Relaxed structures: C2/m Nb6C5(021) on P63/mmc BN(0001)

2 cells of Nb6C5(021) on 14 of BN(0001), with [11-2] along [01-10]; the film is strained by +3.9% and −4.7% in the plane and +0.3% along its normal. The learned potential PET-MAD placed the film on the substrate, for up to three pairs of terminations. DFT then relaxed up to 6 Å on each side of the interface, with the rest of the substrate held and the rest of the film rigid, and the same atoms of each slab alone.

The interface (84 B, 40 C, 84 N and 48 Nb atoms), relaxed in r2SCAN+rVV10:
256
Lattice="-7.5069 -4.3341 0 2.5023 -8.6682 0 0 0 46.08" pbc="T T F"
B -4.988 -11.557 6.94
N -4.988 -10.113 6.939
N -2.486 -10.113 6.939
B -3.737 -9.39 6.94
B -1.235 -9.39 6.94
N -6.239 -7.946 6.939
N -3.737 -7.946 6.939
N -1.235 -7.946 6.939
N 1.268 -7.946 6.939
B -4.988 -7.223 6.94
B -2.486 -7.223 6.94
B 0.017 -7.223 6.94
N -4.988 -5.779 6.939
N -2.486 -5.779 6.939
N 0.017 -5.779 6.939
B -6.239 -5.056 6.94
B -3.737 -5.056 6.94
B -1.235 -5.056 6.94
B 1.268 -5.056 6.94
N -6.239 -3.612 6.939
N -3.737 -3.611 6.939
N -1.235 -3.611 6.939
B -4.988 -2.889 6.94
B -2.486 -2.889 6.94
B 0.017 -2.889 6.94
N -2.486 -1.444 6.939
N 0.016 -1.444 6.939
B -1.234 -0.722 6.94
N -5.014 -11.567 10.262
B -5.014 -10.122 10.263
B -2.512 -10.122 10.263
N -3.763 -9.4 10.262
N -1.261 -9.4 10.262
B -6.265 -7.955 10.263
B -3.763 -7.955 10.263
B -1.261 -7.955 10.263
B 1.242 -7.955 10.263
N -5.014 -7.233 10.262
N -2.512 -7.233 10.262
N -0.01 -7.233 10.262
B -5.014 -5.788 10.263
B -2.512 -5.788 10.263
B -0.01 -5.788 10.263
N -6.266 -5.066 10.262
N -3.763 -5.066 10.262
N -1.261 -5.066 10.262
N 1.241 -5.066 10.262
B -6.265 -3.621 10.263
B -3.763 -3.621 10.263
B -1.261 -3.621 10.263
N -5.014 -2.899 10.262
N -2.512 -2.898 10.262
N -0.01 -2.898 10.262
B -2.512 -1.454 10.263
B -0.01 -1.454 10.263
N -1.261 -0.732 10.262
B -5.005 -11.558 13.631
N -5.005 -10.113 13.631
N -2.502 -10.113 13.631
B -3.753 -9.39 13.631
B -1.251 -9.39 13.631
N -6.256 -7.946 13.631
N -3.753 -7.946 13.631
N -1.251 -7.946 13.631
N 1.251 -7.946 13.631
B -5.005 -7.223 13.631
B -2.502 -7.223 13.631
B 0 -7.223 13.631
N -5.005 -5.779 13.631
N -2.502 -5.779 13.631
N 0 -5.779 13.631
B -6.256 -5.056 13.631
B -3.753 -5.056 13.631
B -1.251 -5.056 13.631
B 1.251 -5.056 13.631
N -6.256 -3.612 13.631
N -3.753 -3.612 13.631
N -1.251 -3.612 13.631
B -5.005 -2.889 13.631
B -2.502 -2.889 13.631
B 0 -2.889 13.631
N -2.502 -1.445 13.631
N 0 -1.445 13.631
B -1.251 -0.722 13.631
N -5.005 -11.558 16.867
B -5.005 -10.113 16.867
B -2.502 -10.113 16.867
N -3.753 -9.39 16.867
N -1.251 -9.39 16.867
B -6.256 -7.946 16.867
B -3.753 -7.946 16.867
B -1.251 -7.946 16.867
B 1.251 -7.946 16.867
N -5.005 -7.223 16.867
N -2.502 -7.223 16.867
N 0 -7.223 16.867
B -5.005 -5.779 16.867
B -2.502 -5.779 16.867
B 0 -5.779 16.867
N -6.256 -5.056 16.867
N -3.753 -5.056 16.867
N -1.251 -5.056 16.867
N 1.251 -5.056 16.867
B -6.256 -3.612 16.867
B -3.753 -3.612 16.867
B -1.251 -3.612 16.867
N -5.005 -2.889 16.867
N -2.502 -2.889 16.867
N 0 -2.889 16.867
B -2.502 -1.445 16.867
B 0 -1.445 16.867
N -1.251 -0.722 16.867
N -2.515 -10.123 20.143
B -1.264 -9.4 20.143
N -1.264 -7.955 20.138
B -2.515 -7.233 20.14
N -2.514 -5.789 20.133
N -0.013 -5.789 20.15
B -3.766 -5.067 20.143
B -1.264 -5.066 20.143
N -3.767 -3.622 20.137
N -1.264 -3.621 20.15
B -5.018 -2.9 20.144
B -2.516 -2.9 20.144
N -2.515 -1.454 20.148
B -5.017 -11.568 20.161
N -5.018 -10.123 20.163
B -3.766 -9.402 20.154
N -6.268 -7.956 20.172
N -3.767 -7.956 20.155
N 1.239 -7.956 20.156
B -5.018 -7.232 20.157
B -0.013 -7.234 20.15
N -5.018 -5.789 20.151
B -6.269 -5.067 20.162
B 1.238 -5.067 20.161
N -6.269 -3.623 20.157
B -0.013 -2.9 20.166
N -0.014 -1.455 20.17
B -1.264 -0.731 20.155
N -3.748 -5.1 23.239
N -1.244 -9.43 23.312
B -1.235 -7.985 23.329
N 0.011 -7.262 23.332
B -2.494 -5.811 23.325
B -3.743 -3.662 23.329
B -2.491 -10.155 23.383
N -3.746 -9.435 23.414
B -3.73 -7.999 23.429
N -2.493 -7.264 23.352
N -1.242 -5.097 23.391
B -1.238 -3.657 23.449
N -4.989 -2.932 23.432
N -2.491 -2.935 23.366
B -2.513 -1.497 23.448
N -4.993 -11.6 23.488
B -4.992 -10.163 23.536
B -4.988 -5.799 23.475
B 0 -5.828 23.464
N -6.249 -5.096 23.489
B -6.248 -3.652 23.476
N 0.012 -2.936 23.544
B 1.253 -7.964 23.568
N -4.975 -7.262 23.644
B 0.019 -1.495 23.621
B -6.254 -7.989 23.656
N 1.253 -5.108 23.655
N -1.26 -0.769 23.685
Nb 0.771 -9.332 26.114
Nb -4.314 -7.161 26.104
C 0.867 -7.358 26.263
C -4.157 -5.181 26.257
C -1.248 -9.577 26.669
C -6.301 -7.402 26.66
Nb 1.004 -5.277 26.707
Nb -4.008 -3.108 26.723
Nb -6.2 -5.274 27.125
Nb -1.155 -7.457 27.155
C -0.964 -5.311 27.35
C -3.472 -11.806 27.353
Nb -3.231 -9.65 27.726
Nb -0.728 -3.157 27.73
C -3.256 -7.517 27.941
C -0.769 -1.014 27.966
Nb 2.071 -7.572 28.201
Nb -2.937 -5.413 28.177
C -5.469 -9.745 28.534
C -2.972 -3.248 28.541
Nb -0.343 -9.813 28.844
Nb -5.351 -7.65 28.818
Nb -0.094 -5.536 29.524
Nb -5.096 -3.36 29.525
C -2.489 -9.944 29.705
C 0.018 -3.446 29.705
Nb -2.464 -7.798 30.032
Nb 0.034 -1.299 30.036
C -4.692 -12.175 30.295
C -2.192 -5.674 30.29
Nb -4.646 -10.043 30.477
Nb -2.148 -3.547 30.479
C -4.438 -7.897 30.88
C -1.932 -1.401 30.891
Nb 0.772 -7.907 31.258
Nb -4.229 -5.742 31.255
C 0.814 -5.783 31.485
C -4.191 -3.616 31.485
Nb -1.41 -10.151 31.713
Nb -6.415 -7.984 31.713
C -1.415 -8.003 32.051
C -6.42 -5.836 32.051
Nb -1.298 -5.938 32.295
Nb -6.303 -3.771 32.295
Nb -3.542 -8.114 32.976
Nb -1.04 -1.613 32.976
C 1.576 -8.215 33.219
C -3.429 -6.048 33.219
Nb 1.573 -6.066 33.555
Nb -3.432 -3.899 33.555
C -0.652 -10.437 33.785
C -5.656 -8.27 33.785
Nb -0.604 -8.305 34.013
Nb -5.608 -6.138 34.013
C -0.415 -6.147 34.373
C -5.42 -3.98 34.373
Nb -2.707 -10.5 34.771
Nb -0.204 -3.999 34.771
C -2.656 -8.369 34.979
C -0.153 -1.868 34.979
Nb -4.902 -12.746 35.229
Nb -2.4 -6.245 35.229
C -4.882 -10.591 35.56
C -2.38 -4.09 35.56
Nb -4.759 -8.5 35.752
Nb -2.257 -1.999 35.752
Nb 0.497 -6.367 36.402
Nb -4.508 -4.2 36.402
C -1.877 -10.767 36.738
C 0.626 -4.266 36.738
Nb -1.914 -8.627 37.055
Nb 0.588 -2.126 37.055
C -1.581 -6.516 37.322
C -6.586 -4.349 37.322
Nb -4.135 -10.859 37.509
Nb -1.633 -4.358 37.509
C -3.873 -8.73 37.929
C -1.37 -2.229 37.929
Nb 1.283 -8.746 38.029
Nb -3.721 -6.579 38.029
Nb -5.855 -8.729 38.558
C 1.409 -6.618 38.576
C -3.595 -4.451 38.576
Nb -3.352 -2.228 38.558
C -0.671 -8.797 38.955
C -5.675 -6.63 38.955
Nb -0.584 -6.822 39.132
Nb -5.588 -4.655 39.132

The strained slab of C2/m Nb6C5(021) alone (40 C and 48 Nb atoms), relaxed in r2SCAN+rVV10:
88
Lattice="-7.5069 -4.3341 0 2.5023 -8.6682 0 0 0 26.88" pbc="T T F"
Nb 0.769 -9.373 6.929
Nb -4.236 -7.206 6.929
C 0.885 -7.391 7.061
C -4.12 -5.224 7.061
C -1.231 -9.606 7.443
C -6.235 -7.439 7.443
Nb 1.044 -5.31 7.53
Nb -3.96 -3.143 7.53
Nb -1.118 -7.48 7.953
Nb -6.123 -5.313 7.953
C -3.425 -11.842 8.164
C -0.922 -5.341 8.164
Nb -3.189 -9.688 8.535
Nb -0.687 -3.186 8.535
C -3.219 -7.543 8.747
C -0.717 -1.042 8.747
Nb 2.112 -7.603 8.996
Nb -2.892 -5.436 8.997
C -5.428 -9.772 9.345
C -2.926 -3.271 9.345
Nb -0.303 -9.835 9.64
Nb -5.307 -7.668 9.64
Nb -0.047 -5.557 10.329
Nb -5.052 -3.39 10.329
C -2.444 -9.97 10.513
C 0.058 -3.469 10.513
Nb -2.428 -7.825 10.831
Nb 0.075 -1.324 10.831
C -4.651 -12.201 11.096
C -2.149 -5.7 11.096
Nb -4.607 -10.072 11.285
Nb -2.105 -3.571 11.285
C -4.396 -7.927 11.69
C -1.894 -1.425 11.69
Nb 0.812 -7.934 12.063
Nb -4.193 -5.767 12.063
C 0.853 -5.809 12.291
C -4.152 -3.642 12.291
Nb -1.371 -10.177 12.519
Nb -6.376 -8.01 12.519
C -1.376 -8.029 12.857
C -6.381 -5.862 12.857
Nb -1.259 -5.964 13.101
Nb -6.264 -3.797 13.101
Nb -3.503 -8.14 13.781
Nb -1.001 -1.639 13.781
C 1.614 -8.241 14.025
C -3.39 -6.074 14.025
Nb 1.611 -6.092 14.361
Nb -3.393 -3.925 14.361
C -0.613 -10.463 14.591
C -5.618 -8.296 14.591
Nb -0.565 -8.331 14.819
Nb -5.569 -6.164 14.819
C -0.377 -6.173 15.179
C -5.381 -4.006 15.179
Nb -2.668 -10.526 15.576
Nb -0.166 -4.025 15.576
C -2.617 -8.395 15.785
C -0.115 -1.894 15.785
Nb -4.863 -12.772 16.034
Nb -2.361 -6.271 16.034
C -4.843 -10.617 16.366
C -2.341 -4.116 16.366
Nb -4.72 -8.526 16.558
Nb -2.218 -2.025 16.558
Nb 0.536 -6.394 17.208
Nb -4.469 -4.226 17.208
C -1.838 -10.793 17.544
C 0.665 -4.292 17.544
Nb -1.875 -8.653 17.861
Nb -6.88 -6.486 17.861
C -1.542 -6.543 18.127
C -6.547 -4.375 18.127
Nb -4.096 -10.885 18.315
Nb -1.594 -4.384 18.315
C -3.834 -8.756 18.735
C -1.332 -2.255 18.735
Nb 1.322 -8.772 18.835
Nb -3.683 -6.605 18.835
Nb -5.816 -8.755 19.363
C 1.448 -6.644 19.382
C -3.556 -4.477 19.382
Nb -3.314 -2.254 19.363
C -0.632 -8.823 19.761
C -5.637 -6.656 19.761
Nb -0.545 -6.848 19.938
Nb -5.55 -4.681 19.938

The interface (84 B, 40 C, 84 N and 48 Nb atoms), relaxed in r2SCAN+rVV10:
256
Lattice="-7.5069 -4.3341 0 2.5023 -8.6682 0 0 0 46.08" pbc="T T F"
B -4.988 -11.557 6.754
N -4.988 -10.113 6.754
N -2.486 -10.113 6.754
B -3.737 -9.39 6.754
B -1.235 -9.39 6.754
N -6.239 -7.946 6.754
N -3.737 -7.946 6.754
N -1.235 -7.946 6.754
N 1.268 -7.946 6.754
B -4.988 -7.223 6.754
B -2.486 -7.223 6.754
B 0.017 -7.223 6.754
N -4.988 -5.779 6.754
N -2.486 -5.779 6.754
N 0.017 -5.779 6.754
B -6.239 -5.056 6.754
B -3.737 -5.056 6.754
B -1.235 -5.056 6.754
B 1.268 -5.056 6.754
N -6.239 -3.612 6.754
N -3.737 -3.611 6.754
N -1.235 -3.611 6.754
B -4.988 -2.889 6.754
B -2.486 -2.889 6.754
B 0.017 -2.889 6.754
N -2.486 -1.444 6.754
N 0.016 -1.444 6.754
B -1.234 -0.722 6.754
N -5.014 -11.567 10.077
B -5.014 -10.122 10.077
B -2.512 -10.122 10.077
N -3.763 -9.4 10.077
N -1.261 -9.4 10.077
B -6.265 -7.955 10.077
B -3.763 -7.955 10.077
B -1.261 -7.955 10.077
B 1.242 -7.955 10.077
N -5.014 -7.233 10.077
N -2.512 -7.233 10.077
N -0.01 -7.233 10.077
B -5.014 -5.788 10.077
B -2.512 -5.788 10.077
B -0.01 -5.788 10.077
N -6.266 -5.066 10.077
N -3.763 -5.066 10.077
N -1.261 -5.066 10.077
N 1.241 -5.066 10.077
B -6.265 -3.621 10.077
B -3.763 -3.621 10.077
B -1.261 -3.621 10.077
N -5.014 -2.899 10.077
N -2.512 -2.898 10.077
N -0.01 -2.898 10.077
B -2.512 -1.454 10.077
B -0.01 -1.454 10.077
N -1.261 -0.732 10.077
B -5.005 -11.558 13.446
N -5.005 -10.113 13.446
N -2.502 -10.113 13.446
B -3.753 -9.39 13.446
B -1.251 -9.39 13.446
N -6.256 -7.946 13.446
N -3.753 -7.946 13.446
N -1.251 -7.946 13.446
N 1.251 -7.946 13.446
B -5.005 -7.223 13.446
B -2.502 -7.223 13.446
B 0 -7.223 13.446
N -5.005 -5.779 13.446
N -2.502 -5.779 13.446
N 0 -5.779 13.446
B -6.256 -5.056 13.446
B -3.753 -5.056 13.446
B -1.251 -5.056 13.446
B 1.251 -5.056 13.446
N -6.256 -3.612 13.446
N -3.753 -3.612 13.446
N -1.251 -3.612 13.446
B -5.005 -2.889 13.446
B -2.502 -2.889 13.446
B 0 -2.889 13.446
N -2.502 -1.445 13.446
N 0 -1.445 13.446
B -1.251 -0.722 13.446
N -5.005 -11.558 16.681
B -5.005 -10.113 16.681
B -2.502 -10.113 16.681
N -3.753 -9.39 16.681
N -1.251 -9.39 16.681
B -6.256 -7.946 16.681
B -3.753 -7.946 16.681
B -1.251 -7.946 16.681
B 1.251 -7.946 16.681
N -5.005 -7.223 16.681
N -2.502 -7.223 16.681
N 0 -7.223 16.681
B -5.005 -5.779 16.681
B -2.502 -5.779 16.681
B 0 -5.779 16.681
N -6.256 -5.056 16.681
N -3.753 -5.056 16.681
N -1.251 -5.056 16.681
N 1.251 -5.056 16.681
B -6.256 -3.612 16.681
B -3.753 -3.612 16.681
B -1.251 -3.612 16.681
N -5.005 -2.889 16.681
N -2.502 -2.889 16.681
N 0 -2.889 16.681
B -2.502 -1.445 16.681
B 0 -1.445 16.681
N -1.251 -0.722 16.681
B -5.014 -11.584 19.979
N -5.014 -10.139 19.975
N -2.511 -10.14 20.004
B -3.763 -9.418 19.996
B -1.261 -9.417 19.995
N -6.264 -7.974 19.985
N -3.765 -7.973 20.009
N -1.263 -7.972 20
N 1.242 -7.975 19.978
B -2.514 -7.25 20.008
B -0.009 -7.252 19.981
B -5.015 -7.249 20.002
N -5.013 -5.805 20.012
N -2.513 -5.806 20.007
N -0.012 -5.808 19.971
B -6.266 -5.085 20.001
B -3.763 -5.082 20.008
B -1.261 -5.084 19.989
B 1.239 -5.085 19.98
N -6.267 -3.64 19.994
N -3.766 -3.638 20.002
N -1.262 -3.639 19.989
B -5.017 -2.917 20.003
B -2.514 -2.918 19.998
B -0.009 -2.918 19.985
N -2.513 -1.473 19.992
N -0.01 -1.473 19.989
B -1.261 -0.752 19.986
N 1.246 -5.106 23.018
N -1.255 -0.776 23.123
N -5.02 -11.607 23.242
B -5.021 -10.16 23.194
B 1.243 -8.002 23.184
N -0.007 -7.271 23.214
B -0.002 -5.82 23.158
B -1.263 -3.668 23.239
N -2.51 -2.95 23.186
B -2.488 -1.514 23.228
B 0 -1.485 23.246
N -3.761 -9.444 23.3
B -6.267 -8.02 23.263
N -1.256 -5.109 23.271
B -6.267 -3.668 23.308
N -5.015 -2.95 23.316
N -0.008 -2.941 23.294
B -2.524 -10.185 23.364
B -3.756 -8.006 23.433
B -1.255 -7.983 23.361
N -2.51 -7.276 23.394
N -6.265 -5.103 23.352
N -1.248 -9.449 23.462
N -5.028 -7.294 23.522
B -2.493 -5.83 23.475
B -3.753 -3.651 23.463
B -5.035 -5.822 23.714
N -3.737 -5.097 23.697
Nb -0.885 -9.555 25.906
Nb -5.798 -7.356 25.865
C -5.978 -9.418 25.961
C -3.505 -2.901 25.994
Nb -3.666 -5.005 26.269
Nb 1.359 -7.137 26.391
C 1.075 -9.364 26.474
C -3.872 -7.216 26.496
Nb -4.062 -9.385 26.971
C -1.671 -5.043 27.024
Nb -1.575 -2.89 26.987
C -4.16 -11.549 27.055
Nb -1.974 -7.103 27.461
Nb -6.989 -4.948 27.462
C -1.905 -9.304 27.722
C 0.582 -2.791 27.695
Nb 0.412 -4.924 27.925
Nb -4.615 -2.783 27.921
Nb -4.837 -7 28.642
Nb 0.178 -9.183 28.681
C -4.912 -9.095 28.879
C -2.413 -2.606 28.89
Nb -4.968 -11.244 29.252
Nb -2.448 -4.743 29.265
C -2.704 -6.889 29.44
C -0.202 -0.388 29.441
Nb -2.736 -9.023 29.664
Nb -0.224 -2.524 29.664
C -2.949 -11.168 30.044
C -0.442 -4.664 30.044
Nb -0.633 -6.821 30.424
Nb -5.64 -4.653 30.423
C -0.7 -8.959 30.667
C -5.698 -6.795 30.659
Nb -5.99 -8.912 30.871
Nb -3.485 -2.41 30.867
C 1.524 -6.733 31.216
C -3.481 -4.566 31.216
Nb 1.407 -8.798 31.46
Nb -3.598 -6.631 31.46
Nb -3.856 -10.956 32.141
Nb -1.354 -4.455 32.141
C -1.467 -6.521 32.384
C -6.471 -4.354 32.384
Nb -1.464 -8.67 32.72
Nb -6.468 -6.503 32.72
C -1.742 -10.8 32.95
C 0.76 -4.299 32.95
Nb 0.712 -6.432 33.178
Nb -4.292 -4.265 33.178
C 0.517 -8.578 33.548
C -4.488 -6.411 33.548
Nb -4.682 -8.559 33.916
Nb -2.18 -2.058 33.916
C -4.723 -10.708 34.135
C -2.221 -4.207 34.135
Nb -5.012 -12.837 34.388
Nb -2.51 -6.336 34.388
C -2.511 -8.48 34.726
C -0.009 -1.979 34.726
Nb -2.644 -10.559 34.951
Nb -0.142 -4.058 34.951
Nb -0.391 -8.368 35.579
Nb -5.396 -6.201 35.579
C -5.52 -8.288 35.865
C -3.018 -1.787 35.865
Nb -5.484 -10.451 36.15
Nb -2.982 -3.95 36.15
C 1.726 -8.224 36.475
C -3.279 -6.057 36.475
Nb -3.285 -8.197 36.691
Nb -0.782 -1.696 36.691
C -3.544 -10.345 37.123
C -1.041 -3.844 37.123
Nb -1.185 -6.015 37.518
Nb -6.19 -3.848 37.518
Nb -1.456 -10.263 37.705
C -1.267 -8.156 37.724
C -6.271 -5.989 37.724
Nb 1.046 -3.762 37.705
Nb 0.87 -7.948 38.343
C 0.929 -5.87 38.261
Nb -4.134 -5.781 38.343
C -4.076 -3.702 38.261
Nb -4.65 -10.142 38.973
Nb -2.148 -3.641 38.973
C -4.707 -12.058 39.274
C -2.205 -5.557 39.274

The strained slab of C2/m Nb6C5(021) alone (40 C and 48 Nb atoms), relaxed in r2SCAN+rVV10:
88
Lattice="-7.5069 -4.3341 0 2.5023 -8.6682 0 0 0 26.88" pbc="T T F"
Nb -0.867 -9.575 6.765
C -5.992 -9.432 6.838
Nb -5.872 -7.408 6.765
C -3.49 -2.931 6.838
C 1.092 -9.39 7.293
C -3.913 -7.223 7.293
Nb 1.311 -7.171 7.32
Nb -3.694 -5.004 7.319
Nb -4.081 -9.401 7.837
Nb -1.579 -2.9 7.837
C -4.179 -11.562 7.935
C -1.677 -5.061 7.935
Nb -1.985 -7.137 8.32
Nb -6.99 -4.97 8.32
C -1.918 -9.321 8.553
C 0.584 -2.819 8.553
Nb 0.366 -4.962 8.793
Nb -4.639 -2.795 8.793
Nb 0.179 -9.217 9.522
Nb -4.826 -7.05 9.522
C -4.918 -9.128 9.753
C -2.416 -2.627 9.753
Nb -4.984 -11.269 10.109
Nb -2.482 -4.768 10.109
C -2.708 -6.923 10.31
C -0.205 -0.422 10.31
Nb -2.722 -9.056 10.518
Nb -0.22 -2.555 10.518
C -2.953 -11.192 10.912
C -0.451 -4.691 10.912
Nb -0.641 -6.843 11.286
Nb -5.645 -4.676 11.286
C -0.696 -8.987 11.519
C -5.701 -6.82 11.519
Nb -5.99 -8.94 11.735
Nb -3.488 -2.439 11.735
C 1.516 -6.759 12.081
C -3.489 -4.591 12.081
Nb 1.399 -8.823 12.324
Nb -3.605 -6.656 12.324
Nb -3.864 -10.981 13.005
Nb -1.362 -4.48 13.005
C -1.475 -6.546 13.248
C -6.479 -4.379 13.248
Nb -1.472 -8.695 13.584
Nb -6.476 -6.528 13.584
C -1.75 -10.825 13.814
C 0.753 -4.324 13.814
Nb 0.704 -6.457 14.043
Nb -4.3 -4.29 14.043
C 0.509 -8.603 14.412
C -4.495 -6.436 14.412
Nb -4.69 -8.585 14.78
Nb -2.188 -2.083 14.78
C -4.731 -10.733 14.999
C -2.229 -4.232 14.999
Nb -5.02 -12.862 15.253
Nb -2.518 -6.361 15.253
C -2.519 -8.505 15.59
C -0.017 -2.004 15.59
Nb -2.652 -10.584 15.815
Nb -0.15 -4.083 15.815
Nb -0.399 -8.394 16.443
Nb -5.404 -6.227 16.443
C -5.528 -8.313 16.73
C -3.026 -1.812 16.73
Nb -5.492 -10.476 17.014
Nb -2.99 -3.975 17.014
C 1.718 -8.249 17.339
C -3.287 -6.082 17.339
Nb -3.293 -8.222 17.555
Nb -0.79 -1.721 17.555
C -3.551 -10.37 17.987
C -1.049 -3.869 17.987
Nb -1.193 -6.04 18.382
Nb -6.198 -3.873 18.382
Nb -1.464 -10.288 18.569
C -1.275 -8.181 18.588
C -6.279 -6.014 18.588
Nb 1.038 -3.787 18.569
C 0.921 -5.895 19.125
C -4.084 -3.728 19.125
Nb 0.863 -7.973 19.207
Nb -4.142 -5.806 19.207
Nb -4.658 -10.167 19.837
Nb -2.156 -3.666 19.837
C -4.715 -12.084 20.138
C -2.213 -5.582 20.138
